Relaxed structures: amorphous SiO2/HfO2 with an oxide layer of 75% Ta and 25% Te

Each slab has the added oxide between SiO2 below and HfO2 above. Learned potentials melted, quenched and relaxed it. DFT then relaxed only its middle, for up to 12 steps.

A slab (Hf24O115Si24Ta6Te2), relaxed in r2SCAN:
171
Lattice="10.5 0 0 0 10.5 0 0 0 30" pbc="T T F"
O 1.223 1.496 5.382
O 0.797 4.043 5.374
O 8.543 4.627 5.35
O 10.306 6.548 5.372
O 5.775 4.204 5.611
O 3.434 2.932 5.666
O 0.224 9.252 5.71
Si 10.056 5 5.855
Si 1.808 2.898 5.99
Si 1.114 0.074 6.163
Si 7.151 4.893 6.174
O 6.842 6.506 6.207
O 2.092 7.518 6.203
O 2.669 10.062 6.216
Si 0.482 7.724 6.255
O 4.549 8.046 6.512
Si 4.738 3.371 6.569
Si 3.081 8.616 6.85
Si 5.918 7.465 7.144
O 5.706 2.26 7.339
O 0.391 0.531 7.531
O 10.038 4.964 7.486
O 1.788 3.089 7.628
O 7.397 4.171 7.621
O 6.677 8.809 7.625
O 8.363 1.619 7.716
O 4.088 4.281 7.765
O 0.072 7.45 7.83
Si 7.131 2.637 8.106
Si 9.507 0.617 8.338
O 5.611 6.534 8.436
O 2.691 8.867 8.416
O 8.942 9.605 8.443
Si 2.647 4.184 8.5
O 1.87 5.605 8.49
Si 0.286 5.98 8.511
Si 7.537 9.067 8.971
O 6.923 2.608 9.708
O 9.874 0.912 9.848
O 7.543 7.695 9.811
O 4.378 10.256 9.8
Si 6.383 6.551 9.858
Si 2.962 9.472 9.901
O 2.917 3.787 10.034
O 10.236 5.843 10.014
O 6.923 10.169 9.99
O 7.21 5.285 10.377
O 10.038 3.257 10.592
O 1.974 0.03 10.656
O 5.183 6.784 10.893
Si 5.58 10.346 10.875
O 3.062 8.243 10.956
Si 9.713 1.774 11.161
Si 10.28 4.73 11.195
Si 6.859 2.344 11.309
O 5.67 1.283 11.605
Si 2.595 3.828 11.615
O 8.253 1.685 11.805
Si 4.386 7.835 11.797
O 1.23 4.671 11.891
O 2.584 2.273 12.045
Si 7.477 5.076 11.98
O 5.327 9.166 11.975
Si 1.813 0.859 12.053
O 6.687 3.677 12.207
O 9.089 5.004 12.242
O 0.242 1.186 12.252
O 3.668 4.606 12.523
O 7.018 6.367 12.82
O 3.99 7.159 13.194
O 2.338 10.484 13.354
Si 3.891 5.635 13.752
Te 7.962 7.773 13.877
O 5.233 5.2 14.505
O 7.324 9.719 14.552
O 0.222 4.365 14.735
O 1.357 2.092 14.838
O 9.31 6.826 14.849
O 7.566 4.474 14.915
O 2.707 5.646 14.89
Te 1.861 0.32 15.2
O 6.718 7.342 15.22
O 3.628 3.299 15.367
Ta 9.145 4.986 15.637
Ta 1.788 3.86 15.689
O 2.321 8.39 15.829
O 3.537 0.717 15.959
O 6.26 1.495 16.107
Ta 6.192 5.643 16.072
Ta 6.904 10.184 16.272
Ta 4.62 2.285 16.586
Ta 2.783 6.906 16.696
O 4.653 6.568 16.769
O 1.511 5.451 17.014
O 7.951 5.816 17.032
O 5.416 9.332 16.973
O 9.412 3.799 17.091
O 5.55 4.002 17.103
O 8.474 9.765 17.145
O 1.714 3.01 17.353
O 4.26 2.204 18.435
O 2.694 7.611 18.512
O 6.727 0.293 18.838
Hf 8.49 4.531 18.775
Hf 1.259 4.247 18.938
O 10.237 5.638 18.895
O 10.299 8.252 18.918
O 0.01 0.226 18.958
O 3.308 4.961 19.047
O 6.605 5.539 19.009
O 6.959 8.272 18.982
Hf 5.216 9.381 18.998
O 3.3 10.274 18.968
Hf 8.662 9.471 19.159
Hf 5.183 4.092 19.297
Hf 1.525 9.273 19.326
O 7.137 3.073 19.372
O 9.938 3.212 19.628
O 1.84 2.59 20.122
Hf 3.409 1.361 20.332
O 4.843 7.849 20.29
Hf 0.034 1.534 20.426
Hf 6.707 1.476 20.445
Hf 3.229 6.559 20.394
Hf 6.799 6.888 20.462
Hf 10.24 6.859 20.48
O 5.124 0.086 20.842
O 8.586 0.474 20.769
O 4.978 2.657 20.759
O 1.472 5.371 20.841
O 8.507 5.487 20.823
O 1.603 7.933 20.786
O 8.588 8.075 20.781
O 1.643 0.154 20.931
O 5.023 5.41 20.944
O 3.31 1.314 22.545
O 6.815 1.314 22.546
O 10.304 1.317 22.551
O 3.32 6.569 22.551
O 6.814 6.567 22.555
O 10.314 6.57 22.559
O 3.314 4.041 22.736
O 6.814 4.039 22.745
O 10.311 4.043 22.749
O 3.31 9.289 22.744
O 6.814 9.286 22.747
O 10.309 9.289 22.751
Hf 1.565 5.16 23.035
Hf 5.064 5.158 23.033
Hf 8.562 5.159 23.041
Hf 1.56 10.406 23.034
Hf 5.062 10.403 23.028
Hf 8.56 10.406 23.035
Hf 3.312 2.571 24.127
Hf 6.811 2.567 24.132
Hf 10.31 2.571 24.135
Hf 3.313 7.82 24.138
Hf 6.812 7.819 24.141
Hf 10.311 7.822 24.145
O 1.56 1.279 24.502
O 5.063 1.275 24.497
O 8.558 1.276 24.508
O 1.57 6.528 24.51
O 5.063 6.525 24.511
O 8.561 6.527 24.517
O 1.565 3.719 24.557
O 5.059 3.717 24.558
O 8.559 3.718 24.565
O 1.561 8.971 24.565
O 5.061 8.969 24.561
O 8.559 8.97 24.569

A slab (Hf24O115Si24Ta6Te2), relaxed in r2SCAN:
171
Lattice="10.5 0 0 0 10.5 0 0 0 30" pbc="T T F"
O 5.078 5.465 5.407
O 4.267 8.167 5.353
O 4.216 2.88 5.481
O 3.462 0.288 5.596
O 9.48 2.924 5.793
O 6.843 3.628 5.845
O 1.594 2.156 5.875
Si 5.203 6.975 6.032
O 1.657 8.867 5.992
Si 5.261 3.991 6.106
O 6.788 7.422 6.135
Si 3.259 9.254 6.103
O 10.28 0.239 6.228
Si 3.172 1.799 6.152
O 8.656 5.58 6.316
Si 0.085 1.847 6.424
Si 8.335 3.964 6.42
O 9.494 8.159 6.364
Si 0.212 9.227 6.715
Si 8.275 7.118 6.796
O 4.516 6.729 7.472
O 4.916 3.97 7.719
O 3.715 9.208 7.674
O 3.427 1.845 7.763
O 0.013 2.103 8.026
O 8.313 3.641 8.001
O 0.502 9.185 8.334
O 8.092 7.309 8.416
Si 3.869 7.798 8.471
Si 4.4 2.756 8.692
Si 9.313 2.744 8.894
O 2.362 7.375 8.899
O 5.733 1.923 9.087
O 6.825 9.767 9.418
O 5.303 7.796 9.473
Si 6.965 8.08 9.507
Si 1.197 8.37 9.543
O 3.595 3.527 9.832
O 9.957 3.926 9.808
Si 5.848 0.504 9.942
O 8.634 1.73 9.97
O 4.28 0.134 10.106
O 0.021 7.594 10.333
O 1.984 9.407 10.477
O 7.837 7.596 10.846
Si 3.127 4.272 11.147
Si 3.033 10.446 11.134
O 2.174 1.343 11.349
Si 10.422 4.2 11.3
O 1.512 4.289 11.326
O 3.468 5.843 11.345
O 6.481 0.99 11.373
Si 9.367 7.248 11.44
O 9.629 5.588 11.756
Ta 8.135 1.719 11.866
O 10.229 2.568 12.003
O 3.814 3.474 12.392
O 3.695 9.882 12.466
Si 1.085 1.588 12.55
O 1.693 7.457 12.653
O 7.611 3.253 12.807
Si 2.997 6.5 12.781
O 9.539 8.182 12.787
O 0.761 0.089 13.054
O 8.582 0.423 13.064
O 4.26 7.317 13.322
O 1.674 2.642 13.635
O 6.404 9.33 13.579
Si 2.952 3.638 13.758
O 2.607 5.241 13.811
Ta 0.832 8.717 13.89
Ta 4.48 9.088 14.084
O 9.712 4.235 14.294
Te 7.911 4.507 14.32
Ta 8.033 9.527 14.471
O 2.485 8.961 14.666
O 4.565 0.448 14.774
O 0.331 7.192 15.012
O 3.762 3.178 15.065
O 7.837 7.878 15.309
O 10.056 9.743 15.271
O 7.277 3.238 15.613
O 2.099 0.903 15.747
O 5.042 8.267 15.725
O 7.365 0.136 15.87
Te 0.34 5.526 15.892
Ta 3.814 1.547 16.054
O 6.043 5.338 16.389
O 9.031 5.552 16.508
Hf 6.481 7.297 16.683
Hf 0.473 0.38 16.761
Si 6.414 3.848 16.925
O 10.074 2.074 16.961
O 5.227 2.713 17.192
O 4.98 0.033 17.286
Si 6.643 10.439 17.333
O 0.674 6.277 17.602
O 2.842 2.16 17.742
O 7.129 8.998 17.865
O 7.453 3.757 18.22
O 1.851 10.328 18.3
O 7.427 6.597 18.422
O 5.095 7.697 18.418
O 9.567 0.163 18.48
O 7.105 1.055 18.463
Hf 9.404 6.077 18.639
Hf 9.074 2.303 18.694
O 5.104 4.599 18.703
O 2.642 7.793 18.703
Hf 3.907 9.461 18.795
O 2.613 4.49 18.88
Ta 3.952 2.987 18.97
O 9.891 4.155 19.003
O 9.888 8.08 19.083
Hf 3.903 6.193 19.174
O 4.147 0.993 19.55
Si 9.514 9.553 19.636
O 0.293 2.152 19.944
Hf 6.707 7.803 19.956
Hf 1.787 0.798 20.113
Hf 6.714 4.506 20.119
O 5.543 9.53 20.134
Hf 1.081 4.171 20.191
Hf 1.302 7.829 20.209
Hf 6.189 0.998 20.309
O 0.32 6.054 20.288
O 5.416 2.867 20.404
O 5.5 6.233 20.498
O 8.145 9.514 20.525
O 7.944 2.532 20.562
O 2.692 2.697 20.608
O 8.111 6.019 20.622
O 2.837 9.504 20.637
O 0.322 9.764 20.585
O 2.77 6.272 20.749
O 1.626 0.855 22.275
O 6.875 0.852 22.276
O 1.626 4.353 22.277
O 6.873 4.354 22.277
O 6.876 7.85 22.274
O 1.625 7.854 22.274
O 4.153 0.854 22.476
O 9.406 0.851 22.475
O 9.403 4.348 22.476
O 4.153 4.357 22.475
O 4.154 7.854 22.473
O 9.404 7.851 22.473
Hf 3.043 2.605 22.76
Hf 8.293 2.599 22.761
Hf 3.042 6.106 22.76
Hf 8.293 6.1 22.76
Hf 3.043 9.603 22.76
Hf 8.294 9.602 22.76
Hf 0.382 0.849 23.863
Hf 5.628 0.852 23.862
Hf 0.379 4.348 23.863
Hf 5.628 4.354 23.863
Hf 0.378 7.85 23.861
Hf 5.631 7.852 23.861
O 1.677 2.601 24.233
O 6.923 2.602 24.232
O 1.677 6.104 24.234
O 6.927 6.105 24.234
O 1.677 9.601 24.233
O 6.926 9.605 24.232
O 4.483 2.606 24.288
O 9.736 2.599 24.288
O 4.486 6.106 24.287
O 9.736 6.1 24.285
O 4.485 9.602 24.287
O 9.736 9.6 24.287

A slab (Hf24O115Si24Ta6Te2), relaxed in r2SCAN:
171
Lattice="10.5 0 0 0 10.5 0 0 0 30" pbc="T T F"
O 6.141 0.869 5.304
O 4.824 8.987 5.425
O 6.362 3.542 5.531
O 5.346 5.989 5.483
O 8.602 1.873 5.591
O 3.577 0.885 5.925
Si 7.016 2.098 5.931
Si 4.957 0.007 6.032
O 0.947 1.643 6.065
O 10.083 3.88 6.054
O 9.335 6.486 6.115
Si 5.143 7.518 6.092
O 1.465 5.712 6.159
Si 9.977 2.309 6.4
Si 5.979 4.816 6.461
Si 10.425 5.354 6.611
O 6.708 7.78 6.573
Si 2.174 0.802 6.745
O 1.809 9.721 6.717
Si 7.979 6.825 6.991
O 3.753 7.246 6.956
O 7.331 5.355 7.18
Si 2.366 6.455 7.31
O 6.782 2.084 7.544
O 5.356 10.391 7.63
O 5.014 4.557 7.741
O 9.706 1.882 7.947
O 1.222 7.476 7.855
Si 1.21 9.049 8.065
O 10.347 5.186 8.226
O 2.41 1.189 8.341
O 8.545 7.534 8.31
O 10.334 9.829 8.34
Si 6.513 0.741 8.401
O 2.702 5.34 8.437
O 7.905 10.429 8.42
Si 9.359 0.531 8.781
Si 4.13 4.897 9.058
O 2.171 9.335 9.343
Si 0.099 4.579 9.692
O 4.701 6.233 9.732
Si 2.527 0.364 9.758
O 6.035 1.428 9.806
O 0.908 3.191 9.879
Si 8.031 7.659 9.856
O 4.167 3.543 9.961
O 6.466 8.125 10.087
O 9.155 4.045 10.168
O 9.518 1.099 10.278
O 6.612 3.993 10.356
Si 5.53 2.802 10.543
O 8.006 6.247 10.641
O 8.997 8.725 10.577
O 3.881 0.256 10.657
O 0.735 5.703 10.685
O 1.503 0.955 10.826
Si 0.288 1.992 10.814
Si 5.264 7.288 10.772
Si 7.927 4.669 10.966
O 4.106 8.257 11.329
Si 4.013 9.775 11.948
O 5.389 2.538 12.129
O 5.554 6.378 12.143
Si 9.093 9.198 12.136
Si 1.138 6.004 12.225
O 10.308 2.531 12.262
O 8.098 4.333 12.541
O 2.726 5.453 12.453
O 1.348 7.582 12.466
O 0.049 9.832 12.468
O 7.943 10.252 12.503
O 5.337 10.017 12.824
O 2.71 9.742 12.904
O 8.909 7.865 13.017
O 2.803 2.265 13.12
Si 1.276 9.044 13.169
O 0.061 5.393 13.254
Te 4.14 6.303 13.423
Ta 9.24 3.203 13.659
Ta 4.325 2.747 13.757
Ta 6.753 0.301 13.912
O 8.05 1.852 14.084
O 4.731 4.688 14.063
Hf 9.069 6.607 14.476
O 5.397 1.409 14.627
O 1.001 8.86 14.746
O 0.187 2.972 15.002
O 8.859 4.637 15.031
O 7.039 6.765 14.983
O 7.023 9.659 15.336
O 3.548 2.894 15.681
O 0.279 6.333 15.726
Ta 0.1 4.49 16.116
O 8.97 7.937 16.094
O 5.062 7.969 16.318
Ta 6.984 7.947 16.378
Hf 0.536 8.45 16.612
O 1.828 4.567 17.146
Ta 3.451 3.529 17.343
O 2.23 9.784 17.257
O 9.959 10.02 17.332
O 2.206 7.313 17.369
O 9.533 4.426 17.582
O 4.962 4.539 17.552
Hf 3.845 8.451 17.823
O 7.346 6.584 17.916
O 6.244 8.9 18.378
O 3.62 1.965 18.471
O 0.055 7.313 18.569
O 0.526 1.9 18.669
Hf 9.409 0.548 18.84
O 7.719 1.613 18.751
Hf 2.23 0.382 18.879
O 4.025 6.701 18.942
Hf 5.807 5.712 19.047
Hf 9.07 5.868 18.966
Hf 1.986 6.052 18.976
O 3.681 9.713 19.397
O 2.764 4.186 19.523
O 7.704 4.622 19.64
O 0.281 4.889 19.752
O 8.557 9.379 19.938
O 0.611 10.084 19.854
Te 6.645 9.033 20.227
Hf 7.301 2.782 20.272
Hf 0.561 3.033 20.305
O 5.447 4.183 20.302
Hf 4.01 2.819 20.414
Hf 0.12 8.245 20.415
O 6.156 7.191 20.532
O 1.794 7.115 20.66
O 5.65 1.676 20.821
O 2.188 1.822 20.812
O 9.261 2.066 20.771
O 9.172 6.883 20.798
O 0.401 3.024 22.476
O 3.895 3.027 22.474
O 7.403 3.024 22.472
O 0.4 8.273 22.471
O 3.895 8.276 22.47
O 7.403 8.274 22.468
O 0.404 0.497 22.665
O 3.903 0.501 22.664
O 7.404 0.499 22.666
O 0.406 5.746 22.666
O 3.903 5.75 22.665
O 7.405 5.748 22.66
Hf 2.153 1.618 22.958
Hf 5.654 1.616 22.956
Hf 9.155 1.615 22.958
Hf 2.153 6.867 22.957
Hf 5.655 6.866 22.952
Hf 9.156 6.865 22.953
Hf 0.404 4.28 24.059
Hf 3.903 4.283 24.057
Hf 7.405 4.282 24.053
Hf 0.403 9.529 24.055
Hf 3.903 9.532 24.055
Hf 7.404 9.528 24.053
O 2.152 2.991 24.43
O 5.653 2.991 24.424
O 9.154 2.988 24.428
O 2.151 8.24 24.426
O 5.654 8.24 24.42
O 9.153 8.237 24.423
O 2.155 0.182 24.484
O 5.653 0.18 24.483
O 9.155 0.178 24.485
O 2.156 5.433 24.486
O 5.657 5.431 24.48
O 9.153 5.431 24.482

A slab (Hf24O115Si24Ta6Te2), relaxed in r2SCAN:
171
Lattice="10.5 0 0 0 10.5 0 0 0 30" pbc="T T F"
O 1.266 4.502 5.328
O 0.423 7.21 5.437
O 9.204 5.132 5.505
O 2.024 1.841 5.654
O 6.231 4.824 5.693
O 1.295 9.807 5.722
O 7.524 7.031 5.762
O 6.347 9.361 5.843
Si 0.225 5.643 5.893
O 9.134 9.117 5.876
O 3.734 3.728 6.037
Si 7.704 5.474 6.1
Si 2.143 3.384 6.157
Si 0.193 8.676 6.162
O 3.873 10.435 6.245
Si 7.675 8.526 6.323
Si 2.305 0.413 6.387
Si 4.957 4.532 6.722
Si 5.14 9.681 6.918
O 4.251 5.845 7.36
O 0.579 5.734 7.487
O 7.866 5.01 7.648
O 1.551 3.405 7.699
O 4.654 8.32 7.658
O 0.396 8.59 7.753
O 5.615 3.677 7.939
O 7.579 8.41 7.949
O 2.048 0.667 7.971
O 5.914 10.472 8.12
O 7.849 2.363 8.388
Si 4.088 7.032 8.448
Si 7.139 3.821 8.468
O 10.082 0.915 8.562
Si 1.022 4.642 8.611
O 2.556 7.418 8.798
Si 7.001 9.549 8.943
Si 1.189 8.236 9.101
Si 1.054 0.618 9.191
Si 8.764 1.427 9.35
O 10.31 3.942 9.451
O 7.994 0.059 9.695
O 1.947 5.141 9.836
O 4.709 6.469 9.825
O 1.331 9.677 9.856
O 7.077 4.17 10.041
O 0.24 7.431 10.137
O 6.304 8.729 10.142
O 1.32 1.781 10.267
Si 0.206 2.898 10.661
O 9.273 2.099 10.773
Si 4.567 6.321 11.441
Si 1.701 5.165 11.475
Si 6.688 4.051 11.585
Si 5.955 8.945 11.699
O 1.009 3.705 11.823
O 3.169 5.657 11.95
O 5.549 10.494 11.921
O 5.985 2.633 11.993
O 5.695 5.28 11.963
O 4.846 7.801 12.063
Te 0.143 7.898 12.065
O 0.6 6.056 12.271
O 8.04 4.333 12.476
O 1.703 8.643 12.475
O 7.279 8.693 12.6
Si 5.623 1.302 12.87
O 4.132 1.333 13.543
O 6.709 1.146 14.058
O 7.887 6.727 14.123
Si 7.412 8.297 14.159
Te 7.677 4.862 14.332
O 1.608 2.209 14.593
O 9.039 1.937 14.901
O 9.428 4.629 14.915
O 5.993 8.668 14.879
O 8.624 9.073 14.872
Ta 3.32 1.543 15.221
Si 7.546 1.5 15.412
Ta 0.076 3.017 15.39
O 4.532 3.183 15.354
O 2.154 10.434 15.7
O 1.365 4.512 15.871
O 7.023 2.91 16.079
O 0.314 8.119 16.116
O 3.725 8.214 16.205
O 4.547 0.38 16.29
O 6.628 5.451 16.439
O 9.997 0.225 16.59
O 7.294 0.388 16.578
Ta 5.368 9.088 16.637
Ta 1.958 8.916 16.721
Ta 9.212 9.099 16.717
Ta 5.534 3.901 16.797
Si 2.346 4.046 17.036
O 7.241 8.265 17.037
O 2.913 2.474 17.066
O 0.243 2.568 17.119
O 3.713 4.952 17.097
O 5.495 2.437 18.206
Hf 7.271 6.546 18.221
O 9.225 7.54 18.247
O 5.237 7.595 18.246
O 3.048 9.628 18.249
O 1.965 7.117 18.275
O 0.717 9.453 18.258
Hf 10.411 0.986 18.541
O 8.692 2.181 18.501
O 1.692 4.436 18.513
O 5.541 10.155 18.482
Hf 3.747 1.041 18.644
O 5.63 5.037 18.612
O 8.867 5.109 18.562
O 8.708 10.058 18.604
Hf 7.155 0.97 18.815
Hf 3.76 6.268 18.846
Hf 0.183 6.151 18.896
O 1.827 1.381 19.102
Hf 8.765 3.635 20.029
O 7.184 7.701 19.959
Hf 1.909 8.988 19.962
O 3.756 2.502 20.109
Hf 5.475 3.685 20.14
Hf 9.013 8.766 20.125
Hf 5.399 8.854 20.091
O 10.448 2.427 20.228
Hf 1.774 3.219 20.197
O 7.03 2.399 20.303
O 0.253 7.608 20.291
O 3.632 7.746 20.262
O 0.176 4.934 20.506
O 3.687 5.037 20.452
O 0.097 10.2 20.529
O 7.097 10.229 20.538
O 3.732 10.317 20.503
O 7.162 4.926 20.605
O 1.898 3.837 22.178
O 5.402 3.829 22.181
O 8.898 3.832 22.178
O 1.893 9.083 22.178
O 5.399 9.08 22.183
O 8.89 9.083 22.181
O 1.899 1.107 22.38
O 5.399 1.104 22.386
O 8.896 1.108 22.382
O 1.896 6.36 22.364
O 5.395 6.354 22.371
O 8.893 6.357 22.368
Hf 0.145 5.242 22.656
Hf 3.644 5.24 22.662
Hf 7.146 5.238 22.662
Hf 0.145 10.493 22.667
Hf 3.646 10.493 22.674
Hf 7.147 10.49 22.675
Hf 1.899 2.579 23.764
Hf 5.4 2.575 23.768
Hf 8.9 2.578 23.766
Hf 1.895 7.823 23.757
Hf 5.396 7.821 23.762
Hf 8.895 7.822 23.76
O 0.147 3.868 24.129
O 3.646 3.867 24.134
O 7.15 3.866 24.136
O 0.141 9.113 24.132
O 3.641 9.111 24.136
O 7.144 9.11 24.141
O 0.149 1.427 24.195
O 3.648 1.427 24.2
O 7.15 1.425 24.203
O 0.146 6.672 24.184
O 3.643 6.671 24.188
O 7.145 6.67 24.188

A slab (Hf24O115Si24Ta6Te2), relaxed in r2SCAN:
171
Lattice="10.5 0 0 0 10.5 0 0 0 30" pbc="T T F"
O 4.432 2.27 5.275
O 1.666 3.479 5.392
O 6.175 0.134 5.56
O 9.395 3.806 5.619
O 7.003 2.709 5.693
O 8.606 9.774 5.944
Si 5.783 1.675 6.002
Si 3.135 2.977 6.008
O 7.207 5.324 6.235
O 6.801 7.912 6.217
Si 0.353 3.848 6.343
Si 7.929 3.869 6.345
O 0.163 8.031 6.267
Si 7.053 9.508 6.386
O 0.58 0.2 6.5
O 3.737 4.37 6.573
O 2.503 6.864 6.72
Si 10.016 9.482 6.683
O 2.725 1.775 7.013
O 0.433 5.36 6.96
Si 6.63 6.561 7.122
Si 0.928 6.899 7.173
Si 3.577 5.791 7.319
O 5.041 6.431 7.41
Si 1.262 1.297 7.503
O 0.365 2.667 7.49
O 5.627 1.62 7.636
O 8.175 3.65 7.932
O 6.676 9.743 7.959
O 9.646 9.429 8.251
O 7.392 6.573 8.566
Si 6.426 0.661 8.694
O 0.65 7.372 8.728
O 2.892 5.455 8.75
O 1.536 0.612 8.932
O 7.923 1.244 8.957
Si 8.178 2.784 9.262
Si 10.247 8.516 9.443
O 9.669 2.771 9.755
Si 7.526 7.333 10
O 5.712 0.427 10.101
O 8.987 7.926 10.21
Si 3.457 5.3 10.371
O 6.361 8.417 10.405
Si 1.313 0.289 10.5
O 7.162 3.172 10.478
O 0.546 9.374 10.544
O 4.94 5.905 10.65
O 0.731 4.052 11.04
O 2.787 0.117 11.09
O 7.475 6.135 11.062
Si 10.245 2.806 11.222
O 2.328 6.091 11.235
Si 6.129 9.814 11.216
O 3.65 3.895 11.293
O 0.54 1.405 11.425
Si 6.096 5.84 11.821
Si 1.277 5.163 12.049
Si 7.362 3.174 12.108
O 7.471 10.071 12.084
O 9.027 3.117 12.3
O 4.963 10.065 12.337
Si 3.505 0.277 12.515
O 6.467 4.45 12.579
O 0.089 6.046 12.618
O 3.532 1.858 12.916
Si 3.403 3.469 12.894
O 5.791 6.994 12.922
O 6.775 1.989 13.03
O 1.967 4.227 13.202
O 8.322 7.426 13.6
O 2.75 9.978 13.668
Ta 7.243 0.296 13.876
Si 6.757 7.555 14.114
O 4.199 3.987 14.246
Ta 9.937 6.758 14.26
O 8.892 0.441 14.373
O 0.726 8.049 14.405
O 6.455 9.089 14.509
O 10.154 4.861 14.996
Te 10.265 3.015 15.223
Hf 1.98 9.386 15.342
O 6.6 6.601 15.375
O 8.296 2.969 15.762
O 1.964 3.15 15.76
O 0.974 0.522 15.863
O 6.377 0.825 15.888
Ta 3.763 4.272 16.131
O 9.357 7.004 16.098
O 3.703 8.525 16.233
O 3.409 0.501 16.397
O 2.932 5.839 16.54
O 5.465 4.664 16.781
Ta 2.038 1.619 17.004
Te 7.1 2.2 17.021
O 1.19 8.195 17.001
O 10.475 2.598 17.126
Hf 5.051 9.902 17.147
Hf 6.428 6.535 17.3
O 6.43 8.503 17.535
O 3.608 2.989 17.667
Ta 10.214 7.108 17.73
O 9.986 5.096 17.9
Hf 2.978 7.526 17.853
O 8.086 1.025 18.118
O 9.296 8.567 18.294
O 4.708 6.578 18.411
O 1.398 0.93 18.645
O 5.056 0.981 18.614
O 7.917 6.405 18.684
O 4.029 9.12 18.736
Ta 10.126 3.521 18.875
O 1.354 6.602 18.866
O 1.409 3.63 19.34
O 8.231 3.361 19.409
Hf 4.649 2.964 19.575
Hf 8.079 8.445 19.883
O 6.052 4.577 20.062
Hf 8.007 1.132 20.193
O 3.487 4.537 20.227
O 6.707 9.944 20.27
Hf 4.436 10.481 20.335
Hf 0.826 0.217 20.384
Hf 8.054 5.302 20.389
Hf 1.573 5.356 20.412
Hf 4.758 6.124 20.357
O 9.421 9.981 20.353
O 10.032 4.751 20.513
O 3.419 1.85 20.632
O 9.994 1.922 20.651
O 2.572 9.848 20.698
O 6.235 2.003 20.774
O 2.944 6.973 20.817
O 6.533 7.139 20.798
O 9.395 7.213 20.772
O 1.13 0.699 22.419
O 4.632 0.702 22.419
O 8.138 0.698 22.42
O 1.129 5.948 22.42
O 8.138 5.95 22.42
O 4.628 5.951 22.419
O 1.13 3.227 22.616
O 4.626 3.229 22.613
O 8.127 3.227 22.617
O 1.126 8.476 22.619
O 4.626 8.478 22.616
O 8.124 8.476 22.618
Hf 2.878 2.115 22.903
Hf 6.376 2.117 22.904
Hf 9.878 2.114 22.903
Hf 2.875 7.366 22.905
Hf 6.375 7.365 22.906
Hf 9.876 7.364 22.906
Hf 1.129 4.7 24.005
Hf 4.627 4.701 24.003
Hf 8.13 4.7 24.004
Hf 8.127 9.95 24.005
Hf 1.127 9.951 24.005
Hf 4.627 9.951 24.005
O 2.877 0.746 24.376
O 6.379 0.745 24.374
O 9.879 0.744 24.378
O 2.879 3.554 24.429
O 6.375 3.555 24.429
O 9.879 3.554 24.427
O 2.877 5.996 24.378
O 6.378 5.994 24.375
O 9.88 5.995 24.38
O 2.878 8.806 24.43
O 6.373 8.804 24.432
O 9.875 8.804 24.43
